Relaxed point defects in MoO3 (P21/c)

Each is one defect in a periodic cell, named by the atoms that it adds and removes. Nearby atoms may have rearranged, and its site needn't be the most stable one. Unless it was free, the lattice is the bulk crystal's, which may come from another functional.

Nb in place of one Mo atom (Mo15NbO48, charge -1), loosely relaxed in r2SCAN:
64
Lattice="7.1919 -7.6202 0.0009 -7.1919 -7.6202 -0.0009 7.0401 0 -7.8251" pbc="T T T"
O 8.545 -11.832 -7.806
O 12.748 -7.707 -7.817
O 8.536 -4.222 -7.811
O 3.47 -11.711 -6.196
Mo 5.272 -11.153 -6.189
O 1.943 -9.632 -6.232
O 9.133 -9.609 -6.219
Mo 1.675 -7.914 -6.198
Mo 8.869 -7.888 -6.218
O 10.59 -7.307 -6.157
O 3.498 -4.103 -6.193
Mo 5.262 -3.5 -6.165
O 3.481 -7.36 -6.132
O 5.62 -13.134 -6.009
O 5.593 -5.654 -6.025
O 4.984 -9.483 -5.704
O 4.953 -1.852 -5.707
O 7.121 -11.106 -5.616
O 7.063 -7.919 -5.555
Mo 5.295 -7.32 -5.584
O 1.462 -5.778 -5.553
O 7.09 -3.528 -5.611
Nb 5.304 -14.895 -5.535
Mo 1.69 -11.694 -5.549
O -0.025 -7.941 -5.5
O 8.608 -5.788 -5.544
Mo 1.688 -4.059 -5.545
O 5.012 -11.514 -3.911
O 2.022 -11.333 -3.899
O 2.061 -8.032 -3.925
O 9.205 -8.036 -3.93
O 5.025 -7.225 -3.885
O 5.025 -3.92 -3.928
O 2.03 -3.705 -3.894
O -2.185 -7.185 -3.75
Mo 5.35 -11.16 -2.27
O -1.612 -9.446 -2.291
O 5.589 -9.437 -2.274
O -0.014 -7.328 -2.257
O 7.162 -7.329 -2.269
Mo 5.349 -3.542 -2.281
O -0.049 -11.7 -2.228
Mo 1.74 -7.951 -2.242
O -0.047 -4.083 -2.236
Mo 1.741 -0.334 -2.239
O 2.068 -13.41 -2.121
O 2.078 -5.792 -2.124
O 1.448 -9.614 -1.813
O 1.442 -1.994 -1.803
Mo 1.775 -11.756 -1.673
O -3.649 -7.878 -1.654
O 3.569 -7.884 -1.664
Mo -1.852 -7.317 -1.67
Mo 1.774 -4.138 -1.677
O 3.545 -3.524 -1.652
O 3.544 -11.138 -1.646
Mo 5.359 -7.349 -1.636
O -2.063 -5.598 -1.571
O 5.123 -5.626 -1.626
O -1.506 -11.016 -0.055
O -1.516 -7.728 -0.019
O -5.706 -7.529 -0.019
O 1.464 -7.536 -0.04
O -1.496 -3.403 -0.033

Nb in place of one Mo atom (Mo15NbO48, charge +1), loosely relaxed in r2SCAN:
64
Lattice="7.1919 -7.6202 0.0009 -7.1919 -7.6202 -0.0009 7.0401 0 -7.8251" pbc="T T T"
O 8.547 -11.839 -7.786
O 5.533 -11.227 -7.817
O 12.814 -7.54 -7.822
O 8.566 -4.183 -7.785
O 5.534 -3.469 -7.79
O 5.506 -7.674 -7.746
O 9.09 -9.635 -6.253
Mo 8.758 -7.938 -6.251
O 10.539 -7.366 -6.273
O 2 -9.666 -6.188
Mo 1.655 -7.963 -6.195
O 3.522 -11.816 -6.104
Mo 5.298 -11.133 -6.115
O 3.47 -7.313 -6.074
O 3.501 -4.152 -6.148
Mo 5.308 -3.628 -6.104
Nb 12.405 -7.617 -5.896
O 5.604 -5.661 -5.9
O 4.924 -9.463 -5.812
O 5.727 -13.247 -5.656
O 7.106 -11.104 -5.607
O 1.422 -5.816 -5.558
O 8.578 -5.822 -5.582
O 7.09 -3.533 -5.607
O 4.891 -1.909 -5.609
Mo 1.744 -11.748 -5.541
O -0.048 -8.03 -5.537
O 7.01 -7.967 -5.543
Mo 5.231 -7.345 -5.547
Mo 1.7 -4.112 -5.537
O 5.104 -13.886 -4.477
O 9.154 -8.016 -4.006
O 2.01 -11.399 -3.883
O 5.041 -11.331 -3.89
O 2.059 -8.015 -3.912
O 5.038 -3.882 -3.893
O 2.023 -3.758 -3.888
O 4.988 -7.352 -3.835
O -0.093 -7.371 -2.381
Mo 8.943 -7.917 -2.311
O 7.161 -7.348 -2.294
O -0.039 -11.698 -2.193
Mo -1.843 -11.141 -2.245
Mo 5.345 -11.129 -2.223
O -1.579 -9.429 -2.212
Mo 1.714 -7.938 -2.242
O -0.035 -4.024 -2.189
O 2.064 -13.44 -2.078
O 5.595 -9.409 -2.109
O 2.033 -5.807 -2.072
O -3.512 -7.826 -1.951
O 1.535 -1.954 -1.852
O 1.477 -9.604 -1.828
O 5.098 -5.636 -1.772
Mo 1.764 -11.775 -1.651
Mo 5.334 -7.336 -1.731
Mo 1.772 -4.134 -1.656
O 3.551 -11.162 -1.629
O 3.572 -7.859 -1.626
Mo -1.791 -7.32 -1.574
O -2.011 -5.598 -1.616
O 3.561 -3.532 -1.633
O 1.343 -7.572 -0.07
O -5.628 -7.605 -0.035

Nb in place of one Mo atom (Mo15NbO48, charge +3), loosely relaxed in r2SCAN:
64
Lattice="7.1919 -7.6202 0.0009 -7.1919 -7.6202 -0.0009 7.0401 0 -7.8251" pbc="T T T"
O 8.544 -11.861 -7.821
O 8.647 -4.206 -7.812
O 5.556 -7.743 -7.741
O 3.655 -11.887 -6.158
Mo 5.185 -10.943 -6.244
O 2.015 -9.618 -6.236
O 8.984 -9.63 -6.249
Mo 1.732 -7.899 -6.211
Mo 8.825 -7.897 -6.201
O 3.486 -4.106 -6.199
Mo 5.267 -3.753 -6.207
O 3.516 -7.265 -6.128
O 10.613 -7.3 -6.086
O 5.663 -5.638 -6.087
Nb 5.265 -0.198 -6.009
O 6.871 -11.534 -5.755
O 7.122 -3.539 -5.659
Mo 1.69 -11.693 -5.575
O 4.918 -9.327 -5.629
Mo 5.286 -7.32 -5.565
O 8.641 -5.778 -5.559
Mo 1.594 -4.109 -5.63
O 4.948 -1.966 -5.627
O 7.057 -7.86 -5.511
O -0.025 -7.836 -5.527
O 1.54 -5.823 -5.542
O -1.634 -6.182 -4.533
O 9.179 -8.05 -3.956
O 5.078 -3.97 -3.968
O 1.847 -3.651 -4.01
O 5.005 -11.433 -3.946
O 2.043 -11.318 -3.941
O 2.065 -8.041 -3.939
O 5.016 -7.14 -3.858
O -2.117 -7.169 -3.848
O -1.663 -9.338 -2.468
Mo 5.345 -3.447 -2.353
Mo 5.328 -11.114 -2.293
O 5.543 -9.397 -2.294
Mo 1.755 -7.917 -2.264
O -0.04 -7.346 -2.289
O 7.151 -7.319 -2.278
Mo 1.775 -0.311 -2.267
O 2.022 -13.395 -2.171
O -0.045 -11.557 -2.213
O 2.019 -5.767 -2.175
O -0.058 -4.016 -2.193
O 1.541 -9.566 -1.791
Mo 5.363 -7.26 -1.805
O 3.532 -3.504 -1.798
O 1.483 -1.949 -1.797
Mo 1.769 -11.747 -1.69
O -3.593 -7.822 -1.74
O 3.601 -7.769 -1.691
Mo 1.765 -4.113 -1.689
O 3.557 -11.175 -1.645
Mo -1.793 -7.338 -1.555
O -2.003 -5.624 -1.585
O 5.173 -5.566 -1.649
O -1.622 -10.787 -0.113
O 5.745 -7.733 -0.032
O -5.637 -7.524 -0.024
O 1.489 -7.499 -0.013
O -1.504 -3.433 -0.029

Nb in place of one Mo atom (Mo15NbO48, atomic moments summing to 0.8 μB), loosely relaxed in r2SCAN:
64
Lattice="7.1919 -7.6202 0.0009 -7.1919 -7.6202 -0.0009 7.0401 0 -7.8251" pbc="T T T"
O 8.525 -11.837 -7.802
O 12.756 -7.704 -7.801
O 8.514 -4.208 -7.806
O 3.497 -11.669 -6.249
Mo 5.272 -11.08 -6.206
O 1.866 -9.621 -6.206
O 9.057 -9.623 -6.207
Mo 1.692 -7.884 -6.199
Mo 8.833 -7.891 -6.21
O 3.502 -7.39 -6.174
O 10.596 -7.319 -6.172
O 3.504 -4.054 -6.231
Mo 5.284 -3.521 -6.161
O 5.486 -13.115 -6.065
O 5.573 -5.624 -6.034
O 5.034 -9.424 -5.676
O 4.994 -1.847 -5.677
Mo 1.695 -11.685 -5.558
O 7.068 -11.278 -5.597
Mo 5.289 -7.289 -5.575
O 1.581 -5.798 -5.551
O 8.669 -5.787 -5.572
Mo 1.714 -4.072 -5.562
O 7.091 -3.563 -5.562
O 7.077 -7.857 -5.517
O -0.034 -7.752 -5.487
Nb -1.945 -7.413 -5.517
O 4.98 -11.492 -3.917
O 2.056 -11.341 -3.919
O 2.086 -8.036 -3.937
O 9.228 -8.034 -3.935
O 5.001 -7.176 -3.892
O 5 -3.928 -3.941
O 2.043 -3.695 -3.923
O -2.221 -7.213 -3.761
O -0.043 -11.672 -2.252
Mo 5.342 -11.153 -2.285
O -1.638 -9.447 -2.314
O 5.56 -9.427 -2.268
Mo 1.744 -7.943 -2.259
O -0.013 -7.361 -2.287
O 7.163 -7.354 -2.275
O -0.044 -4.051 -2.26
Mo 5.344 -3.544 -2.297
Mo 1.747 -0.324 -2.248
O 2.051 -13.404 -2.126
O 2.052 -5.785 -2.125
O 1.486 -9.611 -1.824
O 1.473 -1.987 -1.809
Mo 1.771 -11.75 -1.666
O 3.571 -7.844 -1.65
Mo 1.766 -4.13 -1.67
O 3.555 -11.168 -1.615
O -3.642 -7.853 -1.632
Mo -1.843 -7.33 -1.65
Mo 5.362 -7.345 -1.615
O -2.023 -5.603 -1.59
O 5.164 -5.615 -1.613
O 3.55 -3.548 -1.642
O -1.473 -10.926 -0.059
O -1.479 -7.717 -0.005
O -5.699 -7.521 -0.012
O 1.447 -7.543 -0.026
O -1.449 -3.394 -0.01

Nb in place of one Mo atom (Mo15NbO48, charge +2, atomic moments summing to 0.8 μB), loosely relaxed in r2SCAN:
64
Lattice="7.1919 -7.6202 0.0009 -7.1919 -7.6202 -0.0009 7.0401 0 -7.8251" pbc="T T T"
O 8.501 -11.795 -7.795
O 8.612 -4.212 -7.788
O 5.597 -3.172 -7.781
O 12.623 -7.589 -7.692
O 3.515 -11.66 -6.164
Mo 5.272 -11.027 -6.242
O 1.881 -9.594 -6.16
Mo 1.664 -7.874 -6.187
Mo 8.882 -7.878 -6.167
O 3.527 -4.031 -6.17
O 9.131 -9.595 -6.144
O 3.45 -7.344 -6.13
O 5.572 -5.617 -6.133
O 10.675 -7.322 -5.978
Mo 5.244 -3.423 -5.959
O 5.575 -13.13 -5.917
O 4.961 -9.392 -5.784
O 7.082 -11.097 -5.611
O 7.078 -7.866 -5.625
O -0.145 -7.837 -5.569
Mo 5.288 -7.243 -5.588
O 1.447 -5.757 -5.609
O 8.658 -5.776 -5.572
O 7.076 -3.535 -5.579
Mo 5.3 -14.796 -5.508
Mo 1.715 -11.686 -5.54
Mo 1.654 -4.041 -5.547
O 4.959 -1.802 -5.525
O 2.015 -11.38 -3.882
O 5.078 -11.264 -3.863
O 1.978 -7.983 -3.932
O 9.089 -8.005 -3.878
O 5.062 -7.06 -3.91
O 5.01 -3.967 -3.946
O 2.019 -3.767 -3.896
O -2.105 -7.119 -3.803
O 5.411 -10.109 -3.263
O -1.567 -9.444 -2.396
O -0.069 -11.692 -2.268
Mo 5.328 -3.56 -2.286
Mo 1.803 -7.962 -2.231
O 6.963 -7.654 -2.2
O 0.001 -7.36 -2.176
O 0.028 -4.162 -2.206
Mo 1.719 -0.384 -2.181
O 1.949 -13.488 -2.052
O 2.194 -5.856 -2.056
O 1.473 -9.61 -1.845
O 3.742 -8.085 -1.831
O 1.491 -2.05 -1.805
Mo 1.714 -11.803 -1.66
O 3.469 -11.165 -1.653
O -3.625 -7.973 -1.719
Mo 1.806 -4.201 -1.657
Nb -1.834 -3.903 -1.671
O 3.569 -3.466 -1.706
Mo -1.797 -7.576 -1.648
Mo 5.327 -7.225 -1.529
O -2.126 -5.759 -1.493
O 5.084 -5.515 -1.537
O -1.484 -10.936 -0.104
O -1.509 -7.881 -0.011
O -5.711 -7.572 -0.032
O 1.665 -7.565 -0.028

Sb in place of one Mo atom (Mo15O48Sb, charge -1), loosely relaxed in r2SCAN:
64
Lattice="7.1919 -7.6202 0.0009 -7.1919 -7.6202 -0.0009 7.0401 0 -7.8251" pbc="T T T"
O 8.563 -11.803 -7.793
O 1.284 -7.526 -7.807
O 8.529 -4.222 -7.804
O 12.729 -7.71 -7.717
O 3.449 -11.733 -6.183
Mo 5.287 -11.241 -6.2
O 1.907 -9.627 -6.212
O 9.186 -9.573 -6.196
Mo 1.655 -7.907 -6.173
Mo 8.88 -7.863 -6.21
O 3.475 -7.391 -6.169
O 3.524 -4.064 -6.187
O 5.672 -13.156 -6.051
O 10.617 -7.215 -6.13
O 5.575 -5.665 -6.056
Mo 5.274 -3.482 -6.146
O 5.009 -9.539 -5.757
O 4.958 -1.788 -5.672
O 7.153 -11.089 -5.612
O 7.072 -7.936 -5.627
Sb -1.899 -7.362 -5.614
Mo 5.285 -7.345 -5.634
O 1.487 -5.763 -5.55
O 7.073 -3.525 -5.595
Mo 1.695 -11.697 -5.543
O 8.579 -5.787 -5.535
Mo 1.694 -4.042 -5.529
O -0.05 -7.911 -5.434
O 5.021 -11.514 -3.918
O 2.017 -11.333 -3.893
O 2.086 -8.027 -3.934
O 9.172 -8.024 -3.919
O 5.048 -7.265 -3.928
O 5.026 -3.941 -3.923
O 2.045 -3.696 -3.878
O -2.217 -7.23 -3.751
Mo 5.352 -11.171 -2.275
O -1.611 -9.456 -2.312
O 5.598 -9.441 -2.252
Mo 1.733 -7.941 -2.254
O 0.012 -7.312 -2.291
Mo 5.349 -3.542 -2.276
O -0.052 -11.707 -2.214
O 7.134 -7.324 -2.219
O -0.042 -4.089 -2.233
Mo 1.736 -0.341 -2.222
O 2.052 -13.405 -2.1
O 2.098 -5.791 -2.114
O 1.443 -9.603 -1.82
Mo -1.878 -7.286 -1.797
O 1.427 -1.999 -1.791
Mo 1.776 -11.746 -1.664
O 3.547 -11.13 -1.651
O 3.591 -7.901 -1.664
Mo 1.777 -4.138 -1.668
O -3.694 -7.869 -1.644
Mo 5.356 -7.371 -1.595
O 5.097 -5.662 -1.624
O -2.067 -5.569 -1.603
O 3.546 -3.521 -1.639
O -1.513 -11.075 -0.068
O -1.535 -7.725 -0.137
O 1.51 -7.533 -0.044
O -1.483 -3.378 -0.006

Sb in place of one Mo atom (Mo15O48Sb, charge +1), loosely relaxed in r2SCAN:
64
Lattice="7.1919 -7.6202 0.0009 -7.1919 -7.6202 -0.0009 7.0401 0 -7.8251" pbc="T T T"
O 8.487 -11.801 -7.778
O 5.53 -10.981 -7.822
O 5.535 -7.801 -7.821
O 8.599 -4.21 -7.795
O 12.656 -7.584 -7.717
O 1.889 -9.583 -6.157
Mo 1.673 -7.864 -6.191
Mo 8.88 -7.871 -6.163
O 3.53 -4.037 -6.206
O 3.487 -11.654 -6.131
Mo 5.247 -11.02 -6.127
O 9.124 -9.59 -6.145
O 3.456 -7.332 -6.133
O 5.573 -5.607 -6.129
Mo 5.246 -3.438 -6.135
O 10.664 -7.32 -6.018
O 5.561 -13.157 -5.882
O 4.977 -9.355 -5.735
O 4.975 -1.806 -5.692
O 7.098 -11.11 -5.569
O -0.132 -7.838 -5.562
O 7.075 -7.845 -5.589
Mo 5.292 -7.236 -5.572
O 1.456 -5.763 -5.6
O 8.649 -5.777 -5.559
O 7.068 -3.529 -5.639
Mo 5.301 -14.832 -5.53
Mo 1.686 -11.681 -5.531
Mo 1.648 -4.04 -5.543
O 5.037 -3.882 -3.966
O 1.969 -11.365 -3.87
O 4.975 -11.233 -3.899
O 1.985 -7.978 -3.929
O 9.127 -8.007 -3.883
O 5.041 -7.036 -3.898
O 2.049 -3.763 -3.898
O -2.13 -7.211 -3.827
O 5.554 -9.956 -3.169
O -1.576 -9.419 -2.309
Mo 5.337 -3.537 -2.303
O -0.077 -11.676 -2.222
Mo 1.835 -7.953 -2.226
O 6.992 -7.617 -2.222
O -0.003 -7.34 -2.179
O 0.03 -4.329 -2.227
Mo 1.763 -0.402 -2.181
O 1.951 -13.472 -2.052
O 2.218 -5.868 -2.046
Sb -1.826 -3.846 -1.94
O 1.475 -9.595 -1.827
O 3.719 -8.07 -1.8
O 1.459 -2.068 -1.818
O -3.637 -7.973 -1.703
Mo 1.794 -4.207 -1.664
O 3.571 -3.502 -1.688
Mo 1.742 -11.791 -1.642
O 3.481 -11.175 -1.575
Mo -1.766 -7.502 -1.644
Mo 5.352 -7.234 -1.56
O -2.165 -5.73 -1.558
O 5.102 -5.528 -1.572
O -1.44 -3.262 -0.096
O -5.712 -7.568 -0.033
O 1.616 -7.556 -0.017

Sb in place of one Mo atom (Mo15O48Sb, charge +3), loosely relaxed in r2SCAN:
64
Lattice="7.1919 -7.6202 0.0009 -7.1919 -7.6202 -0.0009 7.0401 0 -7.8251" pbc="T T T"
O 8.49 -11.756 -7.805
O 5.53 -7.747 -7.764
O 12.855 -7.737 -7.769
O 1.308 -7.626 -7.813
O 8.575 -4.078 -7.776
O 5.441 -3.37 -7.793
O 3.513 -7.317 -6.26
O 10.506 -7.234 -6.333
Mo 5.218 -10.919 -6.181
O 8.974 -9.636 -6.167
Mo 8.755 -7.92 -6.224
Mo 1.8 -7.845 -6.197
O 3.608 -11.87 -6.116
O 1.917 -9.585 -6.065
O 5.597 -5.627 -6.087
O 3.447 -4.15 -6.138
Mo 5.337 -3.669 -6.133
Sb 12.248 -7.834 -5.976
O 6.878 -11.468 -5.76
O 1.487 -5.869 -5.667
O 7.073 -3.525 -5.666
Mo 1.777 -11.717 -5.596
O 4.925 -9.305 -5.583
O 8.577 -5.773 -5.648
Mo 1.692 -4.136 -5.639
Mo 5.303 -7.288 -5.531
O 4.765 -1.984 -5.478
O 7.028 -7.861 -5.44
O -0.191 -7.781 -5.293
O -0.483 -6.535 -4.556
O -1.9 -6.709 -4.359
O 9.26 -7.922 -4.008
O 1.848 -3.783 -3.979
O 5.054 -11.45 -3.949
O 1.994 -11.406 -3.933
O 2.102 -7.884 -3.946
O 4.978 -7.083 -3.859
O 5.103 -4.015 -3.939
O -2.121 -9.346 -2.454
Mo 5.285 -11.123 -2.291
O -0.084 -7.854 -2.298
Mo 1.765 -7.914 -2.263
Mo 8.992 -7.896 -2.314
O 7.082 -7.777 -2.324
Mo 5.298 -3.445 -2.33
O -0.056 -11.141 -2.191
O 5.079 -9.403 -2.204
O -0.059 -3.588 -2.155
O 1.531 -13.407 -2.132
O 1.571 -5.792 -2.076
O 1.898 -1.944 -1.879
O 1.964 -9.584 -1.841
O -3.636 -7.392 -1.758
Mo 1.707 -11.735 -1.676
O 3.556 -11.645 -1.663
Mo 5.384 -7.289 -1.712
O -1.588 -5.65 -1.679
O 5.587 -5.594 -1.651
Mo 1.706 -4.103 -1.661
O 3.551 -3.936 -1.738
Mo -1.783 -7.363 -1.582
O 3.571 -7.384 -1.62
O -1.69 -10.768 -0.059
O 1.328 -7.634 -0.033

Sb in place of one Mo atom (Mo15O48Sb, atomic moments summing to 0.8 μB), loosely relaxed in r2SCAN:
64
Lattice="7.1919 -7.6202 0.0009 -7.1919 -7.6202 -0.0009 7.0401 0 -7.8251" pbc="T T T"
O 8.565 -11.808 -7.791
O 12.748 -7.733 -7.783
O 8.535 -4.201 -7.802
O 5.551 -3.393 -7.821
O 3.457 -11.734 -6.171
Mo 5.277 -11.222 -6.17
O 1.922 -9.622 -6.201
O 9.149 -9.579 -6.206
Mo 1.674 -7.903 -6.184
Mo 8.853 -7.872 -6.217
O 10.597 -7.245 -6.162
O 3.523 -4.049 -6.175
O 3.492 -7.382 -6.128
Mo 5.272 -3.494 -6.139
O 5.686 -13.18 -5.993
O 5.57 -5.65 -5.994
Sb 5.299 -15.025 -5.804
O 5.002 -9.532 -5.736
O 4.956 -1.774 -5.668
O 7.143 -11.104 -5.596
O 7.055 -7.928 -5.6
Mo 5.283 -7.328 -5.574
O 1.493 -5.773 -5.555
O 8.575 -5.789 -5.551
O 7.073 -3.516 -5.597
Mo 1.694 -11.702 -5.539
O -0.052 -7.919 -5.483
Mo 1.681 -4.051 -5.526
O 5.018 -11.505 -3.908
O 2.006 -11.348 -3.885
O 2.058 -8.016 -3.926
O 9.147 -8.017 -3.95
O 5.035 -7.26 -3.872
O -2.26 -7.158 -3.853
O 5.027 -3.91 -3.91
O 2.041 -3.711 -3.876
Mo 5.35 -11.161 -2.271
O -1.598 -9.43 -2.304
O 5.598 -9.436 -2.253
O -0.036 -7.319 -2.313
Mo 5.351 -3.522 -2.267
Mo 1.734 -0.319 -2.254
O -0.054 -11.7 -2.2
Mo 1.723 -7.935 -2.248
O 7.146 -7.327 -2.235
O -0.041 -4.074 -2.218
O 2.059 -13.416 -2.094
O 2.08 -5.797 -2.099
O 1.451 -9.597 -1.825
O -3.619 -7.874 -1.752
O 1.458 -1.975 -1.81
Mo 1.774 -11.756 -1.66
O 3.582 -7.897 -1.672
Mo 5.34 -7.362 -1.66
Mo -1.831 -7.336 -1.655
Mo 1.777 -4.137 -1.667
O 3.552 -11.145 -1.643
O 5.098 -5.66 -1.644
O -2.044 -5.612 -1.611
O 3.553 -3.518 -1.64
O 1.478 -7.539 -0.052
O -1.515 -11.096 -0.042
O -1.517 -7.723 -0.015
O -5.686 -7.54 -0.009

Sb in place of one Mo atom (Mo15O48Sb, charge +2, atomic moments summing to 0.9 μB), loosely relaxed in r2SCAN:
64
Lattice="7.1919 -7.6202 0.0009 -7.1919 -7.6202 -0.0009 7.0401 0 -7.8251" pbc="T T T"
O 8.502 -11.786 -7.806
O 8.588 -4.186 -7.805
O 12.638 -7.583 -7.69
O 3.501 -11.635 -6.187
Mo 5.241 -11.015 -6.249
Mo 1.664 -7.865 -6.196
Mo 8.886 -7.876 -6.163
O 5.567 -5.618 -6.184
O 3.531 -4.019 -6.187
O 1.863 -9.587 -6.149
O 9.118 -9.598 -6.144
O 3.453 -7.361 -6.142
O 10.681 -7.337 -5.971
Mo 5.23 -3.419 -6.04
O 5.558 -13.119 -5.939
O 4.973 -9.391 -5.716
O 7.071 -11.118 -5.603
O -0.144 -7.813 -5.559
O 7.082 -7.85 -5.634
Mo 5.292 -7.232 -5.598
O 1.461 -5.755 -5.633
O 8.672 -5.77 -5.587
Mo 1.628 -4.034 -5.556
O 7.075 -3.553 -5.584
O 4.98 -1.803 -5.563
Mo 5.303 -14.781 -5.502
Mo 1.684 -11.676 -5.539
O 5.023 -3.968 -3.975
O 2.021 -11.377 -3.882
O 1.977 -7.959 -3.928
O 9.086 -7.995 -3.888
O 5.064 -7.013 -3.927
O 2 -3.77 -3.904
O 5.069 -11.259 -3.831
O -2.102 -7.072 -3.796
O 5.419 -10.083 -3.192
O -1.602 -9.436 -2.427
O -0.061 -11.662 -2.254
Mo 5.332 -3.552 -2.323
Mo 1.874 -7.952 -2.224
O 6.97 -7.616 -2.204
O -0.001 -7.365 -2.153
O -0.021 -4.276 -2.236
Mo 1.774 -0.401 -2.183
O 1.951 -13.471 -2.055
O 2.182 -5.847 -2.051
O 3.761 -8.07 -1.851
O 1.511 -9.594 -1.845
O 1.439 -2.067 -1.835
Mo 1.736 -11.792 -1.668
O -3.64 -8.004 -1.741
Mo 1.791 -4.181 -1.67
Sb -1.826 -3.941 -1.717
O 3.554 -3.497 -1.715
O 3.507 -11.154 -1.609
Mo -1.74 -7.554 -1.639
Mo 5.366 -7.2 -1.524
O 5.116 -5.49 -1.521
O -2.186 -5.793 -1.378
O -1.499 -10.879 -0.102
O -1.509 -7.946 -0.011
O -5.715 -7.581 -0.042
O 1.68 -7.562 -0.027
O -1.409 -3.155 -0.005

Ta in place of one Mo atom (Mo15O48Ta, charge -1), loosely relaxed in r2SCAN:
64
Lattice="7.1919 -7.6202 0.0009 -7.1919 -7.6202 -0.0009 7.0401 0 -7.8251" pbc="T T T"
O 8.549 -11.829 -7.804
O 12.732 -7.689 -7.79
O 8.532 -4.224 -7.81
O 3.459 -11.71 -6.198
Mo 5.275 -11.179 -6.191
O 1.927 -9.629 -6.228
O 9.139 -9.603 -6.217
Mo 1.668 -7.911 -6.195
Mo 8.872 -7.884 -6.213
O 3.506 -4.087 -6.19
Mo 5.266 -3.493 -6.16
O 3.48 -7.37 -6.135
O 10.602 -7.303 -6.128
O 5.607 -13.147 -5.995
O 5.587 -5.656 -6.027
O 4.994 -9.499 -5.719
O 4.969 -1.828 -5.71
O 7.127 -11.109 -5.614
O 7.066 -7.922 -5.571
Mo 5.293 -7.326 -5.594
O 1.474 -5.774 -5.551
O 7.086 -3.529 -5.605
Mo 1.691 -11.696 -5.547
O -0.039 -7.915 -5.507
Ta -1.895 -7.295 -5.548
O 8.605 -5.789 -5.54
Mo 1.689 -4.054 -5.541
O 5.011 -11.506 -3.91
O 2.023 -11.333 -3.898
O 2.06 -8.033 -3.928
O 9.191 -8.037 -3.927
O 5.032 -7.236 -3.893
O 5.024 -3.915 -3.927
O 2.034 -3.701 -3.89
O -2.171 -7.206 -3.761
Mo 5.351 -11.161 -2.269
O -1.607 -9.448 -2.287
O 5.593 -9.436 -2.262
O -0.004 -7.322 -2.258
O 7.157 -7.327 -2.253
Mo 5.35 -3.542 -2.278
O -0.048 -11.702 -2.227
Mo 1.74 -7.949 -2.244
O -0.045 -4.083 -2.236
Mo 1.739 -0.336 -2.234
O 2.066 -13.409 -2.119
O 2.084 -5.791 -2.123
O 1.448 -9.611 -1.813
O 1.44 -1.995 -1.798
Mo 1.776 -11.754 -1.671
O -3.655 -7.877 -1.661
O 3.574 -7.888 -1.666
Mo -1.856 -7.309 -1.698
Mo 1.775 -4.138 -1.675
O 3.545 -11.135 -1.645
Mo 5.358 -7.351 -1.626
O -2.066 -5.591 -1.586
O 5.116 -5.631 -1.633
O 3.546 -3.522 -1.647
O -1.504 -11.041 -0.056
O -1.523 -7.72 -0.044
O -5.707 -7.527 -0.016
O 1.483 -7.531 -0.039
O -1.49 -3.401 -0.026

Ta in place of one Mo atom (Mo15O48Ta, charge +1), loosely relaxed in r2SCAN:
64
Lattice="7.1919 -7.6202 0.0009 -7.1919 -7.6202 -0.0009 7.0401 0 -7.8251" pbc="T T T"
O 8.49 -11.836 -7.764
O 8.653 -4.241 -7.766
O 12.644 -7.549 -7.708
O 1.908 -9.588 -6.169
O 9.129 -9.582 -6.152
Mo 1.674 -7.871 -6.187
Mo 8.871 -7.865 -6.17
O 3.524 -4.032 -6.186
O 3.5 -11.664 -6.1
Mo 5.274 -11.019 -6.138
O 3.457 -7.313 -6.119
O 5.576 -5.587 -6.101
Mo 5.263 -3.428 -6.118
O 10.651 -7.301 -6.019
O 5.57 -13.156 -5.843
O 4.97 -9.351 -5.789
O 7.073 -3.507 -5.658
O 4.964 -1.799 -5.689
O 7.107 -11.09 -5.585
O -0.124 -7.851 -5.578
O 7.062 -7.847 -5.602
Mo 5.285 -7.222 -5.574
O 1.457 -5.763 -5.57
Mo 5.297 -14.842 -5.544
Mo 1.709 -11.684 -5.52
O 8.636 -5.775 -5.529
Mo 1.673 -4.044 -5.528
O 5.041 -3.849 -3.958
O 1.966 -11.349 -3.86
O 5.024 -11.27 -3.904
O 1.991 -8.011 -3.929
O 9.107 -8.034 -3.879
O 5.049 -7.054 -3.893
O 2.034 -3.755 -3.875
O -2.134 -7.306 -3.846
O 5.577 -10.019 -3.238
O -1.537 -9.41 -2.267
Mo 5.342 -3.528 -2.293
O -0.071 -11.681 -2.226
Mo 1.778 -7.96 -2.23
O 6.972 -7.657 -2.213
O 0.007 -7.333 -2.198
Mo 1.718 -0.406 -2.181
O 1.943 -13.494 -2.056
O 2.248 -5.877 -2.051
O 0.054 -4.277 -2.125
Ta -1.824 -3.82 -1.926
O 1.46 -9.603 -1.805
O 3.729 -8.086 -1.793
O -2.163 -5.72 -1.786
O 1.473 -2.072 -1.785
O -3.641 -7.981 -1.696
Mo -1.823 -7.498 -1.674
O 3.582 -3.458 -1.693
Mo 1.731 -11.811 -1.629
O 3.464 -11.187 -1.594
Mo 5.319 -7.225 -1.558
O 5.074 -5.516 -1.602
Mo 1.831 -4.228 -1.639
O -1.49 -3.215 -0.079
O -1.511 -11.019 -0.012
O -1.531 -7.686 -0.009
O -5.706 -7.56 -0.03
O 1.614 -7.545 -0.024
